Relaxed surfaces of InSbO4 (P2/c)

Miller indices refer to the conventional cell with roughly a = 4.9 Å, b = 5.8 Å, c = 5.2 Å, beta = 91.5°. A slab's termination, or an adsorbate's site, needn't be the most stable one. Unless it was free, the lattice is the bulk crystal's, which may come from another functional.

A (11-1) slab (8 In, 32 O and 8 Sb atoms), relaxed in r2SCAN+rVV10:
48
Lattice="6.9625 0 0 -3.1716 6.8579 0 0 0 25.9748" pbc="T T F"
O -0.53 4.969 7.313
O 2.276 4.921 7.438
O 4.565 2.74 7.632
O 2.734 0.609 8.249
O 0.51 2.302 8.201
In 2.588 2.952 8.154
Sb 0.914 6.007 8.235
Sb -0.992 3.568 8.593
In 0.693 0.16 8.722
O 5.52 0.234 9.056
O 4.595 4.977 9.392
O 0.409 4.759 9.673
O 2.714 3.017 10.308
O 5.499 2.877 10.462
O 0.816 0.829 10.747
In 5.679 0.851 11.186
Sb 4.126 4.233 11.183
O 3.606 0.391 11.332
O 2.724 5.528 11.533
Sb 2.236 1.694 11.74
In 0.659 5.053 11.746
O -1.431 5.091 12.185
O 0.829 3.015 12.444
O 3.633 2.898 12.636
O 5.882 1.063 13.339
O 1.723 0.946 13.531
O 0.811 5.728 13.79
Sb 0.316 2.268 14.235
In -1.278 5.766 14.228
O 3.619 5.291 14.442
O -1.054 3.571 14.643
In 3.836 3.111 14.789
Sb 2.217 6.586 14.792
O 1.736 3.132 15.228
O 4.016 1.084 15.513
O -0.162 0.944 15.667
O -1.028 6.061 16.302
O 1.748 5.842 16.583
O 3.995 3.727 16.919
In 1.859 3.802 17.253
Sb 3.544 0.393 17.382
O -0.182 3.353 17.726
Sb -1.534 4.813 17.74
In -0.035 1.009 17.82
O 2.043 1.66 17.774
O 4.95 1.221 18.343
O 4.067 5.898 18.537
O -0.089 5.851 18.662

A (010) slab (4 In, 16 O and 4 Sb atoms), relaxed in r2SCAN+rVV10:
24
Lattice="4.8413 0 0 -0.28 5.2604 0 0 0 24.6064" pbc="T T F"
O 3.52 2.953 7.234
O 0.901 4.938 7.234
In 2.351 1.315 7.757
Sb -0.21 3.945 8.465
O 3.753 0.286 8.914
O 0.949 2.344 8.914
O 3.638 2.944 10.016
O 0.783 4.947 10.016
Sb -0.07 1.315 10.398
In 2.211 3.945 11.308
O 3.557 0.498 11.645
O 1.144 2.133 11.645
O 3.417 3.128 12.961
O 1.004 4.763 12.961
In 2.351 1.315 13.299
Sb -0.21 3.945 14.208
O 3.778 0.314 14.59
O 0.923 2.316 14.59
O 3.613 2.917 15.693
O 0.809 4.974 15.693
Sb -0.07 1.315 16.141
In 2.211 3.945 16.849
O 3.66 0.323 17.372
O 1.041 2.308 17.372

A (10-1) slab (6 In, 24 O and 6 Sb atoms), relaxed in r2SCAN+rVV10:
36
Lattice="5.801 0 0 0 6.9625 0 0 0 24.2289" pbc="T T F"
O 3.667 2.222 7.099
O 0.471 2.394 7.58
O 0.452 6.526 7.657
Sb 4.906 0.896 7.779
In 3.917 4.18 7.781
O 3.568 6.333 7.752
O 2.176 4.231 8.947
In 1.86 6.328 9.219
O 5.259 4.251 9.347
Sb 0.929 2.81 9.417
O 5.174 1.428 9.666
O 2.221 1.404 9.753
O 3.571 6.095 10.749
O 0.6 6.116 11.079
Sb 4.872 4.746 11.244
In 3.807 1.182 11.264
O 0.617 3.355 11.327
O 3.617 3.314 11.561
O 2.184 1.096 12.668
O 5.184 1.056 12.902
In 1.994 3.228 12.964
Sb 0.929 6.627 12.985
O 5.202 5.257 13.15
O 2.23 5.277 13.48
O 3.58 3.006 14.476
O 0.627 2.983 14.563
Sb 4.872 1.6 14.812
O 0.542 0.159 14.882
In 3.941 5.045 15.01
O 3.625 0.18 15.282
In 1.884 0.23 16.448
Sb 0.895 3.515 16.45
O 2.233 5.04 16.477
O 5.33 2.017 16.649
O 5.349 4.847 16.572
O 2.134 2.188 17.13

A (010) slab (6 In, 24 O and 6 Sb atoms), relaxed in r2SCAN+rVV10 with the first 18 atoms held:
36
Lattice="4.8413 0 0 -0.28 5.2604 0 0 0 30.4074" pbc="T T F"
In 2.211 3.945 11.306
O 3.566 0.493 11.635
O 1.135 2.137 11.635
O 3.426 3.123 12.971
O 0.995 4.767 12.971
In 2.351 1.315 13.301
Sb -0.21 3.945 14.259
O 3.756 0.325 14.636
O 0.945 2.305 14.636
O 3.616 2.955 15.772
O 0.805 4.935 15.772
Sb -0.07 1.315 16.148
In 2.211 3.945 17.107
O 3.566 0.493 17.436
O 1.135 2.137 17.436
O 3.426 3.123 18.772
O 0.995 4.767 18.772
In 2.351 1.315 19.102
O 3.52 2.953 7.226
O 0.901 4.938 7.226
In 2.351 1.315 7.747
Sb -0.21 3.945 8.458
O 3.754 0.287 8.903
O 0.948 2.344 8.903
O 3.636 2.944 10.009
O 0.785 4.946 10.009
Sb -0.07 1.315 10.387
Sb -0.21 3.945 20.02
O 3.776 0.314 20.399
O 0.925 2.316 20.399
O 3.614 2.917 21.505
O 0.808 4.974 21.505
Sb -0.07 1.315 21.95
In 2.211 3.945 22.66
O 3.66 0.323 23.181
O 1.041 2.307 23.181
